Relaxed structures: Fm-3m Pt(110) on P41212 Ti5Si4(101)

9 cells of Pt(110) on 1 of Ti5Si4(101), with [1-11] along [010]; the film is strained by −2.0% and −4.2% in the plane and +6.0% along its normal. The learned potential PET-MAD placed the film on the substrate, for up to three pairs of terminations. DFT then relaxed up to 6 Å on each side of the interface, with the rest of the substrate held and the rest of the film rigid, and the same atoms of each slab alone.

The interface (81 Pt, 32 Si and 40 Ti atoms), relaxed in r2SCAN+rVV10:
153
Lattice="6.6787 0 0 0 13.8591 0 0 0 38.4" pbc="T T F"
Si 1.114 4.258 7.216
Si 5.596 8.911 7.215
Si 2.618 7.827 7.264
Ti 0.228 6.625 7.669
Si 4.546 1.144 7.758
Ti 3.203 5.47 7.889
Si 1.224 11.908 8.246
Ti 5.66 3.372 8.296
Ti 2.386 2.408 8.476
Ti 0.99 9.323 8.508
Ti 5.5 11.181 8.695
Ti 0.006 0.195 8.865
Ti 3.32 13.191 9.003
Ti 4.349 8.358 9.266
Si 2.989 10.679 9.336
Si 5.264 5.718 9.442
Si 2.041 7.149 9.457
Ti 1.142 4.79 9.803
Si 3.617 3.998 9.956
Si 0.362 2.38 10.15
Ti 4.498 1.616 10.356
Si 2.007 0.698 10.558
Si 5.266 13.024 10.639
Si 6.375 9.644 10.651
Ti 0.011 7.093 10.934
Ti 1.014 11.9 10.969
Ti 2.188 9.058 11.22
Ti 5.675 4.03 11.443
Ti 3.319 6.163 11.513
Ti 4.312 10.855 11.476
Si 4.728 8.324 11.877
Ti 2.302 2.998 12.026
Ti 6.654 0.788 12.098
Si 0.937 5.164 12.426
Ti 3.357 13.703 12.588
Si 4.669 2.134 12.852
Si 5.728 12.375 12.928
Si 1.331 7.461 13.039
Si 2.402 11.096 12.955
Ti 0.034 9.762 13.268
Si 4.264 4.413 13.544
Ti 5.617 6.622 13.84
Ti 3.311 8.802 13.781
Si 1.43 1.318 14.03
Ti 1.041 12.625 14.349
Ti 6.598 3.407 14.447
Ti 2.29 5.564 14.47
Ti 5.565 0.614 14.72
Ti 4.361 11.525 15.006
Ti 3.4 2.487 15.13
Si 1.97 10.408 15.185
Si 5.335 8.942 15.275
Si 3.085 13.828 15.294
Ti 1.119 7.996 15.548
Si 3.678 7.198 15.7
Si 0.157 5.613 15.916
Si 1.79 3.93 16.348
Si 6.284 12.711 16.303
Ti 4.402 4.819 16.35
Ti 0.988 1.069 16.642
Si 5.382 2.472 16.78
Ti 0.151 10.27 16.874
Ti 3.257 9.273 17.1
Ti 2.22 12.233 17.13
Ti 5.686 7.345 17.314
Ti 4.414 0.245 17.518
Ti 2.054 6.409 17.565
Si 4.646 11.431 17.673
Ti 0.018 4.329 18.239
Ti 2.64 2.607 18.285
Pt 0.003 12.609 18.573
Si 0.934 8.534 18.773
Pt 5.3 9.469 18.822
Si 4.371 5.863 18.889
Pt 6.545 1.795 18.951
Pt 2.026 10.535 19.035
Pt 2.146 0.324 19.096
Pt 4.531 3.524 19.413
Pt 3.12 7.887 19.64
Pt 2.209 4.955 19.67
Pt 6.667 6.553 19.691
Pt 4.134 12.54 19.669
Pt 4.356 1.168 20.761
Pt 2.047 2.564 20.871
Pt 6.63 4.2 21.016
Pt 0.01 8.919 21.03
Pt 6.571 13.497 21.028
Pt 4.259 10.298 21.092
Pt 4.35 5.837 21.208
Pt 2.043 11.952 21.188
Pt 2.109 0.448 22.439
Pt 6.519 1.928 22.42
Pt 4.304 3.406 22.395
Pt 2.123 5.013 22.486
Pt 6.623 6.586 22.477
Pt 4.326 8.088 22.494
Pt 2.088 9.557 22.481
Pt 6.53 11.171 22.469
Pt 4.338 12.758 22.457
Pt 4.322 1.175 23.916
Pt 2.09 2.691 23.927
Pt 6.548 4.24 23.907
Pt 2.109 7.318 23.908
Pt 6.561 8.871 23.931
Pt 4.312 10.406 23.927
Pt 6.545 13.498 23.926
Pt 4.322 5.767 23.967
Pt 2.097 11.97 23.953
Pt 2.097 0.396 25.398
Pt 6.549 1.936 25.398
Pt 4.323 3.476 25.398
Pt 2.097 5.016 25.398
Pt 6.549 6.556 25.398
Pt 4.323 8.096 25.398
Pt 2.097 9.636 25.398
Pt 6.549 11.175 25.398
Pt 4.323 12.715 25.398
Pt 4.324 1.166 26.864
Pt 2.098 2.706 26.864
Pt 6.551 4.246 26.864
Pt 4.324 5.786 26.864
Pt 2.098 7.326 26.864
Pt 6.551 8.865 26.864
Pt 4.324 10.405 26.864
Pt 2.098 11.945 26.864
Pt 6.551 13.485 26.864
Pt 2.1 0.396 28.357
Pt 6.553 1.936 28.357
Pt 4.327 3.476 28.357
Pt 2.1 5.016 28.357
Pt 6.553 6.556 28.357
Pt 4.327 8.096 28.357
Pt 2.1 9.636 28.357
Pt 6.553 11.176 28.357
Pt 4.327 12.716 28.357
Pt 4.33 1.169 29.877
Pt 2.103 2.708 29.877
Pt 6.556 4.248 29.877
Pt 4.33 5.788 29.877
Pt 2.103 7.328 29.877
Pt 6.556 8.868 29.877
Pt 4.33 10.408 29.877
Pt 2.103 11.948 29.877
Pt 6.556 13.488 29.877
Pt 2.107 0.398 31.205
Pt 6.559 1.938 31.205
Pt 4.333 3.477 31.205
Pt 2.107 5.017 31.205
Pt 6.559 6.557 31.205
Pt 4.333 8.097 31.205
Pt 2.107 9.637 31.205
Pt 6.559 11.177 31.205
Pt 4.333 12.717 31.205

The slab of P41212 Ti5Si4(101) alone (32 Si and 40 Ti atoms), relaxed in r2SCAN+rVV10:
72
Lattice="6.6787 0 0 0 13.8591 0 0 0 25.6" pbc="T T F"
Si 1.114 4.258 7.052
Si 2.618 7.827 7.101
Si 5.596 8.911 7.051
Ti 0.228 6.625 7.505
Si 4.546 1.144 7.595
Ti 3.203 5.47 7.726
Ti 5.66 3.372 8.132
Si 1.224 11.908 8.082
Ti 2.386 2.408 8.312
Ti 0.99 9.323 8.344
Ti 5.5 11.181 8.531
Ti 0.006 0.195 8.701
Ti 3.32 13.191 8.839
Ti 4.349 8.358 9.102
Si 2.989 10.679 9.172
Si 5.264 5.718 9.279
Si 2.041 7.149 9.293
Ti 1.142 4.79 9.64
Si 3.617 3.998 9.793
Si 0.362 2.38 9.986
Ti 4.498 1.616 10.192
Si 2.007 0.698 10.394
Si 6.375 9.644 10.488
Si 5.266 13.024 10.476
Ti 0.011 7.093 10.771
Ti 1.014 11.9 10.805
Ti 2.188 9.058 11.056
Ti 5.675 4.03 11.279
Ti 3.319 6.163 11.349
Ti 4.312 10.855 11.312
Si 4.728 8.324 11.713
Ti 6.654 0.788 11.934
Ti 2.302 2.998 11.862
Si 0.937 5.164 12.263
Ti 3.357 13.703 12.424
Si 4.669 2.134 12.689
Si 2.382 11.118 12.825
Si 5.728 12.375 12.765
Si 1.342 7.472 12.88
Ti 0.009 9.758 13.148
Si 4.282 4.434 13.337
Ti 5.641 6.618 13.72
Ti 3.317 8.822 13.673
Si 1.395 1.294 13.868
Ti 6.656 3.446 14.255
Ti 2.336 5.601 14.295
Ti 0.949 12.602 14.296
Ti 5.547 0.543 14.55
Ti 4.367 11.553 14.795
Ti 3.403 2.482 14.872
Si 1.935 10.43 15.087
Si 3.027 13.794 15.056
Si 5.353 8.938 15.193
Ti 1.155 7.99 15.394
Si 3.708 7.234 15.626
Si 0.266 5.628 15.775
Ti 4.494 4.815 15.958
Si 1.864 3.887 16.254
Si 5.466 2.416 16.395
Ti 1.181 1.242 16.468
Si 6.358 12.864 16.541
Ti 0.012 10.313 16.745
Ti 3.371 9.434 16.903
Ti 2.199 12.244 16.955
Ti 4.223 0.344 17.131
Ti 5.738 7.23 17.296
Ti 2.261 6.228 17.463
Si 4.575 11.601 17.535
Ti 6.493 4.213 17.829
Ti 3.532 3.151 17.928
Si 1.233 8.494 18.019
Si 4.432 5.396 18.605

The strained slab of Fm-3m Pt(110) alone (81 Pt atoms), relaxed in r2SCAN+rVV10:
81
Lattice="6.6787 0 0 0 13.8591 0 0 0 25.6" pbc="T T F"
Pt 1.98 0.566 7.047
Pt 6.432 2.105 7.047
Pt 4.206 3.645 7.047
Pt 1.98 5.185 7.047
Pt 6.432 6.725 7.047
Pt 4.206 8.265 7.047
Pt 1.98 9.805 7.047
Pt 6.432 11.345 7.047
Pt 4.206 12.885 7.047
Pt 4.205 1.336 8.369
Pt 1.979 2.875 8.369
Pt 6.432 4.415 8.369
Pt 4.205 5.955 8.369
Pt 1.979 7.495 8.369
Pt 6.432 9.035 8.369
Pt 4.205 10.575 8.369
Pt 1.979 12.115 8.369
Pt 6.432 13.655 8.369
Pt 1.978 0.566 9.88
Pt 6.431 2.106 9.88
Pt 4.204 3.645 9.88
Pt 1.978 5.185 9.88
Pt 6.431 6.725 9.88
Pt 4.204 8.265 9.88
Pt 1.978 9.805 9.88
Pt 6.431 11.345 9.88
Pt 4.204 12.885 9.88
Pt 4.204 1.336 11.336
Pt 1.977 2.875 11.336
Pt 6.43 4.415 11.336
Pt 4.204 5.955 11.336
Pt 1.977 7.495 11.336
Pt 6.43 9.035 11.336
Pt 4.204 10.575 11.336
Pt 1.977 12.115 11.336
Pt 6.43 13.655 11.336
Pt 1.977 0.566 12.802
Pt 6.429 2.106 12.802
Pt 4.203 3.645 12.802
Pt 1.977 5.185 12.802
Pt 6.429 6.725 12.802
Pt 4.203 8.265 12.802
Pt 1.977 9.805 12.802
Pt 6.429 11.345 12.802
Pt 4.203 12.885 12.802
Pt 4.204 1.336 14.269
Pt 1.978 2.875 14.269
Pt 6.431 4.415 14.269
Pt 4.204 5.955 14.269
Pt 1.978 7.495 14.269
Pt 6.431 9.035 14.269
Pt 4.204 10.575 14.269
Pt 1.978 12.115 14.269
Pt 6.431 13.655 14.269
Pt 1.98 0.566 15.761
Pt 6.433 2.106 15.761
Pt 4.207 3.646 15.761
Pt 1.98 5.186 15.761
Pt 6.433 6.726 15.761
Pt 4.207 8.265 15.761
Pt 1.98 9.805 15.761
Pt 6.433 11.345 15.761
Pt 4.207 12.885 15.761
Pt 4.21 1.338 17.282
Pt 1.983 2.878 17.282
Pt 6.436 4.418 17.282
Pt 4.21 5.958 17.282
Pt 1.983 7.498 17.282
Pt 6.436 9.038 17.282
Pt 4.21 10.578 17.282
Pt 1.983 12.118 17.282
Pt 6.436 13.658 17.282
Pt 1.987 0.567 18.61
Pt 6.439 2.107 18.61
Pt 4.213 3.647 18.61
Pt 1.987 5.187 18.61
Pt 6.439 6.727 18.61
Pt 4.213 8.267 18.61
Pt 1.987 9.807 18.61
Pt 6.439 11.347 18.61
Pt 4.213 12.886 18.61

The interface (81 Pt, 32 Si and 40 Ti atoms), relaxed in r2SCAN+rVV10:
153
Lattice="6.6787 0 0 0 13.8591 0 0 0 38.4" pbc="T T F"
Si 1.138 4.2 7.132
Si 2.542 7.801 7.17
Ti 0.321 6.521 7.64
Si 4.566 1.106 7.688
Ti 3.208 5.46 7.815
Si 1.218 11.858 8.126
Ti 5.665 3.349 8.219
Ti 2.406 2.374 8.407
Ti 0.951 9.276 8.495
Ti 5.502 11.253 8.715
Ti 0.031 0.172 8.803
Ti 3.312 13.178 8.941
Ti 4.401 8.359 9.118
Si 3.001 10.642 9.198
Si 5.266 5.71 9.348
Si 2.084 7.143 9.397
Ti 1.156 4.778 9.726
Si 3.629 3.985 9.875
Si 0.371 2.37 10.074
Ti 4.504 1.612 10.28
Si 2.013 0.69 10.494
Si 6.355 9.643 10.567
Si 5.264 13.045 10.586
Ti 0.021 7.099 10.821
Ti 1.006 11.896 10.876
Ti 2.192 9.061 11.127
Ti 5.682 4.028 11.363
Ti 3.335 6.151 11.434
Ti 4.3 10.866 11.379
Si 4.716 8.325 11.766
Ti 2.303 2.999 11.946
Ti 6.656 0.789 12.024
Si 0.938 5.167 12.343
Ti 3.363 13.701 12.515
Si 4.669 2.134 12.769
Si 5.728 12.375 12.845
Si 2.388 11.074 12.886
Si 1.33 7.456 12.962
Ti 0.023 9.751 13.23
Si 4.27 4.428 13.425
Ti 5.622 6.625 13.736
Ti 3.325 8.797 13.724
Si 1.399 1.272 13.941
Ti 6.641 3.444 14.28
Ti 1.014 12.578 14.316
Ti 2.308 5.575 14.386
Ti 5.531 0.544 14.601
Ti 3.358 2.471 14.889
Ti 4.386 11.526 14.995
Si 1.994 10.395 15.184
Si 3.036 13.794 15.201
Si 5.343 8.917 15.272
Ti 1.135 7.991 15.523
Si 3.728 7.204 15.63
Si 0.154 5.616 15.78
Ti 4.388 4.764 16.168
Si 5.453 2.418 16.313
Si 1.865 3.838 16.313
Si 6.318 12.747 16.3
Ti 1.06 1.209 16.597
Ti 0.088 10.252 16.835
Ti 3.339 9.294 17.12
Ti 2.197 12.229 17.134
Ti 4.4 0.244 17.345
Ti 2.128 6.243 17.337
Ti 5.652 7.258 17.421
Si 4.647 11.418 17.781
Ti 6.581 4.202 17.874
Si 1.125 8.416 18.548
Pt 4.804 2.442 18.591
Pt 6.522 12.799 18.614
Si 4.129 5.518 18.702
Pt 2.289 0.849 18.8
Ti 2.428 3.45 18.967
Pt 5.54 9.42 19.094
Pt 1.435 10.684 19.199
Pt 3.417 7.731 19.292
Si 0.052 1.13 19.509
Pt 1.063 6.144 19.563
Pt 3.51 12.427 19.563
Pt 5.67 4.616 20.118
Pt 3.496 9.995 20.91
Pt 5.74 11.528 20.945
Pt 1.21 13.158 20.939
Pt 3.306 5.391 21.042
Pt 5.514 7.134 20.99
Pt 1.156 8.531 20.997
Pt 3.495 0.83 21.146
Pt 1.28 3.697 21.079
Pt 5.716 2.22 21.226
Pt 1.225 10.809 22.436
Pt 3.466 12.301 22.45
Pt 1.141 6.219 22.513
Pt 3.375 7.773 22.509
Pt 5.639 9.306 22.504
Pt 5.72 13.784 22.537
Pt 1.263 1.499 22.598
Pt 3.434 3.102 22.583
Pt 5.626 4.685 22.723
Pt 3.461 0.756 24.014
Pt 5.675 2.296 24.033
Pt 1.203 3.878 24.015
Pt 3.385 5.456 24.003
Pt 5.633 7.016 24.007
Pt 1.198 8.52 23.992
Pt 3.418 10.061 23.98
Pt 5.671 11.547 24.008
Pt 1.238 13.06 23.99
Pt 5.658 0.023 25.484
Pt 1.205 1.563 25.484
Pt 3.432 3.103 25.484
Pt 5.658 4.643 25.484
Pt 1.205 6.183 25.484
Pt 3.432 7.723 25.484
Pt 5.658 9.263 25.484
Pt 1.205 10.803 25.484
Pt 3.432 12.342 25.484
Pt 3.433 0.793 26.951
Pt 5.659 2.333 26.951
Pt 1.206 3.873 26.951
Pt 3.433 5.413 26.951
Pt 5.659 6.953 26.951
Pt 1.206 8.493 26.951
Pt 3.433 10.032 26.951
Pt 5.659 11.572 26.951
Pt 1.206 13.112 26.951
Pt 5.661 0.023 28.443
Pt 1.209 1.563 28.443
Pt 3.435 3.103 28.443
Pt 5.661 4.643 28.443
Pt 1.209 6.182 28.443
Pt 3.435 7.722 28.443
Pt 5.661 9.262 28.443
Pt 1.209 10.802 28.443
Pt 3.435 12.342 28.443
Pt 3.438 0.79 29.963
Pt 5.664 2.33 29.963
Pt 1.212 3.87 29.963
Pt 3.438 5.41 29.963
Pt 5.664 6.95 29.963
Pt 1.212 8.49 29.963
Pt 3.438 10.03 29.963
Pt 5.664 11.57 29.963
Pt 1.212 13.11 29.963
Pt 5.667 0.022 31.291
Pt 1.215 1.561 31.291
Pt 3.441 3.101 31.291
Pt 5.667 4.641 31.291
Pt 1.215 6.181 31.291
Pt 3.441 7.721 31.291
Pt 5.667 9.261 31.291
Pt 1.215 10.801 31.291
Pt 3.441 12.341 31.291

The slab of P41212 Ti5Si4(101) alone (32 Si and 40 Ti atoms), relaxed in r2SCAN+rVV10:
72
Lattice="6.6787 0 0 0 13.8591 0 0 0 25.6" pbc="T T F"
Si 1.138 4.2 7.066
Si 2.542 7.801 7.105
Si 4.566 1.106 7.622
Ti 0.321 6.521 7.574
Ti 3.208 5.46 7.749
Si 1.218 11.858 8.06
Ti 5.665 3.349 8.153
Ti 2.406 2.374 8.341
Ti 0.951 9.276 8.429
Ti 5.502 11.253 8.649
Ti 0.031 0.172 8.737
Ti 3.312 13.178 8.875
Ti 4.401 8.359 9.052
Si 3.001 10.642 9.132
Si 5.266 5.71 9.282
Si 2.084 7.143 9.332
Ti 1.156 4.778 9.66
Si 3.629 3.985 9.809
Si 0.371 2.37 10.008
Ti 4.504 1.612 10.214
Si 2.013 0.69 10.428
Si 6.355 9.643 10.502
Si 5.264 13.045 10.52
Ti 0.021 7.099 10.756
Ti 1.006 11.896 10.81
Ti 2.192 9.061 11.061
Ti 5.682 4.028 11.297
Ti 4.3 10.866 11.313
Ti 3.335 6.151 11.368
Si 4.716 8.325 11.7
Ti 2.303 2.999 11.88
Ti 6.656 0.789 11.958
Si 0.938 5.167 12.278
Ti 3.363 13.701 12.45
Si 4.669 2.134 12.703
Si 2.388 11.074 12.82
Si 5.728 12.375 12.779
Si 1.33 7.456 12.896
Ti 0.016 9.748 13.148
Si 4.281 4.434 13.348
Ti 5.655 6.6 13.737
Ti 3.313 8.805 13.668
Si 1.391 1.277 13.914
Ti 6.677 3.455 14.254
Ti 2.328 5.577 14.33
Ti 0.967 12.587 14.287
Ti 5.541 0.535 14.553
Ti 4.356 11.543 14.788
Ti 3.382 2.491 14.885
Si 1.935 10.415 15.078
Si 3.015 13.798 15.125
Si 5.348 8.93 15.178
Ti 1.157 7.989 15.4
Si 3.708 7.233 15.62
Si 0.273 5.626 15.813
Ti 4.495 4.825 15.97
Si 5.447 2.463 16.302
Si 1.919 3.886 16.361
Ti 1.037 1.224 16.547
Si 6.347 12.802 16.483
Ti 0.006 10.296 16.733
Ti 3.367 9.423 16.894
Ti 2.181 12.191 16.976
Ti 4.346 0.32 17.181
Ti 5.736 7.273 17.288
Ti 2.284 6.274 17.475
Si 4.567 11.572 17.533
Ti 6.502 4.194 17.895
Si 1.231 8.514 18.038
Ti 3.704 3.138 18.054
Si 5.906 1.836 18.54
Si 4.451 5.469 18.596

The interface (81 Pt, 32 Si and 40 Ti atoms), relaxed in r2SCAN+rVV10:
153
Lattice="6.6787 0 0 0 13.8591 0 0 0 38.4" pbc="T T F"
Si 1.12 1.058 7.1
Ti 0.148 3.293 7.744
Si 4.56 11.765 7.691
Ti 3.195 2.244 7.861
Si 1.228 8.623 8.111
Ti 5.639 0.167 8.222
Ti 2.4 13.044 8.387
Ti 0.874 6.043 8.509
Ti 5.518 8.002 8.719
Ti 0.031 10.812 8.789
Ti 3.32 9.952 8.936
Si 3.018 7.373 9.134
Ti 4.515 5.131 9.189
Si 2.105 3.982 9.262
Si 5.223 2.482 9.439
Ti 1.149 1.584 9.717
Si 3.61 0.764 9.889
Si 0.366 13.016 10.058
Ti 4.5 12.253 10.278
Si 2.013 11.335 10.477
Si 6.374 6.437 10.604
Si 5.272 9.823 10.579
Ti 0.054 3.893 10.809
Ti 1.02 8.681 10.862
Ti 2.206 5.833 11.114
Ti 5.685 0.795 11.375
Ti 3.308 2.953 11.413
Ti 4.293 7.644 11.366
Si 4.734 5.101 11.788
Ti 6.66 11.434 12.015
Ti 2.297 13.638 11.95
Si 0.937 1.951 12.342
Ti 3.362 10.48 12.507
Si 5.728 9.156 12.846
Si 4.669 12.774 12.77
Si 2.388 7.855 12.887
Si 1.33 4.238 12.963
Ti 0.06 6.56 13.211
Si 4.296 1.191 13.447
Ti 3.3 5.593 13.709
Ti 5.672 3.365 13.765
Si 1.384 11.924 13.973
Ti 6.649 0.201 14.325
Ti 0.961 9.355 14.317
Ti 2.348 2.343 14.353
Ti 5.523 11.205 14.621
Ti 4.381 8.32 14.975
Ti 3.402 13.092 14.978
Si 5.379 5.665 15.137
Si 2.975 10.543 15.128
Si 1.96 7.202 15.18
Ti 1.205 4.787 15.515
Si 3.756 3.96 15.569
Si 0.289 2.363 15.816
Ti 4.509 1.605 16.178
Si 1.917 0.71 16.28
Si 6.334 9.603 16.406
Si 5.389 13.08 16.521
Ti 1.075 11.832 16.672
Ti 6.592 7.069 16.753
Ti 3.489 6.09 16.927
Ti 5.791 4.07 17.145
Ti 4.218 10.865 17.148
Ti 2.105 8.924 17.155
Ti 2.288 3.108 17.468
Si 4.555 8.279 17.741
Ti 0.171 1.109 18.187
Ti 3.023 13.451 18.239
Si 1.142 5.427 18.353
Si 0.492 10.301 18.779
Si 4.651 2.71 18.879
Si 5.212 12.171 18.941
Pt 0.368 7.932 19.139
Pt 4.845 5.146 19.252
Pt 2.816 6.867 19.255
Pt 2.71 11.013 19.261
Pt 0.417 3.474 19.494
Pt 0.699 12.743 19.479
Pt 2.548 1.856 19.647
Pt 4.965 9.687 19.568
Pt 4.867 0.489 19.811
Pt 2.732 4.38 20.913
Pt 0.477 5.861 20.882
Pt 4.901 7.336 20.979
Pt 2.688 8.896 21.045
Pt 0.449 1.174 21.138
Pt 4.932 2.819 21.226
Pt 0.49 10.397 21.153
Pt 4.883 11.934 21.243
Pt 2.648 13.421 21.164
Pt 0.518 3.59 22.501
Pt 4.934 5.122 22.518
Pt 2.675 6.584 22.477
Pt 0.432 8.062 22.494
Pt 2.679 1.998 22.56
Pt 4.881 9.6 22.578
Pt 2.647 11.152 22.613
Pt 0.443 12.737 22.622
Pt 4.898 0.438 22.651
Pt 0.457 1.237 24.04
Pt 4.913 2.789 24.04
Pt 2.686 4.304 24.003
Pt 0.461 5.827 24.011
Pt 4.892 7.343 24.036
Pt 2.645 8.847 24.025
Pt 0.423 10.396 24.039
Pt 2.661 13.519 24.049
Pt 4.887 11.957 24.07
Pt 4.894 0.428 25.508
Pt 2.668 1.968 25.508
Pt 0.442 3.507 25.508
Pt 4.894 5.047 25.508
Pt 2.668 6.587 25.508
Pt 0.442 8.127 25.508
Pt 4.894 9.667 25.508
Pt 2.668 11.207 25.508
Pt 0.442 12.747 25.508
Pt 0.443 1.198 26.975
Pt 4.896 2.737 26.975
Pt 2.669 4.277 26.975
Pt 0.443 5.817 26.975
Pt 4.896 7.357 26.975
Pt 2.669 8.897 26.975
Pt 0.443 10.437 26.975
Pt 4.896 11.977 26.975
Pt 2.669 13.517 26.975
Pt 4.898 0.428 28.467
Pt 2.671 1.968 28.467
Pt 0.445 3.508 28.467
Pt 4.898 5.048 28.467
Pt 2.671 6.587 28.467
Pt 0.445 8.127 28.467
Pt 4.898 9.667 28.467
Pt 2.671 11.207 28.467
Pt 0.445 12.747 28.467
Pt 0.448 1.2 29.987
Pt 4.901 2.74 29.987
Pt 2.674 4.28 29.987
Pt 0.448 5.82 29.987
Pt 4.901 7.36 29.987
Pt 2.674 8.9 29.987
Pt 0.448 10.44 29.987
Pt 4.901 11.979 29.987
Pt 2.674 13.519 29.987
Pt 4.904 0.429 31.315
Pt 2.678 1.969 31.315
Pt 0.451 3.509 31.315
Pt 4.904 5.049 31.315
Pt 2.678 6.589 31.315
Pt 0.451 8.129 31.315
Pt 4.904 9.669 31.315
Pt 2.678 11.208 31.315
Pt 0.451 12.748 31.315

The slab of P41212 Ti5Si4(101) alone (32 Si and 40 Ti atoms), relaxed in r2SCAN+rVV10:
72
Lattice="6.6787 0 0 0 13.8591 0 0 0 25.6" pbc="T T F"
Si 1.12 1.058 7.043
Si 4.56 11.765 7.633
Ti 0.148 3.293 7.687
Ti 3.195 2.244 7.803
Si 1.228 8.623 8.053
Ti 5.639 0.167 8.165
Ti 2.4 13.044 8.33
Ti 0.874 6.043 8.451
Ti 5.518 8.002 8.661
Ti 0.031 10.812 8.732
Ti 3.32 9.952 8.879
Ti 4.515 5.131 9.131
Si 3.018 7.373 9.076
Si 2.105 3.982 9.204
Si 5.223 2.482 9.381
Ti 1.149 1.584 9.66
Si 3.61 0.764 9.832
Si 0.366 13.016 10.001
Ti 4.5 12.253 10.221
Si 2.013 11.335 10.419
Si 6.374 6.437 10.547
Si 5.272 9.823 10.522
Ti 0.054 3.893 10.751
Ti 1.02 8.681 10.804
Ti 2.206 5.833 11.056
Ti 5.685 0.795 11.317
Ti 4.293 7.644 11.309
Ti 3.308 2.953 11.356
Si 4.734 5.101 11.73
Ti 2.297 13.638 11.892
Ti 6.66 11.434 11.958
Si 0.937 1.951 12.285
Ti 3.362 10.48 12.449
Si 4.669 12.774 12.712
Si 2.388 7.855 12.829
Si 5.728 9.156 12.788
Si 1.33 4.238 12.905
Ti 0.031 6.531 13.187
Si 4.28 1.22 13.354
Ti 3.317 5.585 13.683
Ti 5.659 3.382 13.76
Si 1.401 11.918 13.891
Ti 6.658 0.226 14.264
Ti 2.32 2.356 14.339
Ti 0.972 9.374 14.294
Ti 5.549 11.178 14.556
Ti 4.379 8.324 14.803
Ti 3.368 13.146 14.857
Si 1.955 7.211 15.115
Si 3.034 10.58 15.1
Si 5.346 5.7 15.212
Ti 1.153 4.767 15.414
Si 3.701 4.005 15.633
Si 0.267 2.395 15.832
Ti 4.478 1.593 15.982
Si 5.405 13.099 16.32
Si 1.911 0.665 16.355
Si 6.351 9.562 16.471
Ti 1.024 11.88 16.529
Ti 0.026 7.071 16.747
Ti 3.362 6.187 16.928
Ti 2.187 9.051 17.08
Ti 4.333 10.926 17.215
Ti 5.712 4.006 17.319
Ti 2.286 3.036 17.495
Si 4.584 8.33 17.533
Ti 6.508 0.94 17.918
Si 1.212 5.268 18.044
Ti 3.597 13.639 18.104
Si 2.305 11.325 18.532
Si 5.915 12.438 18.521
Si 4.425 2.174 18.597
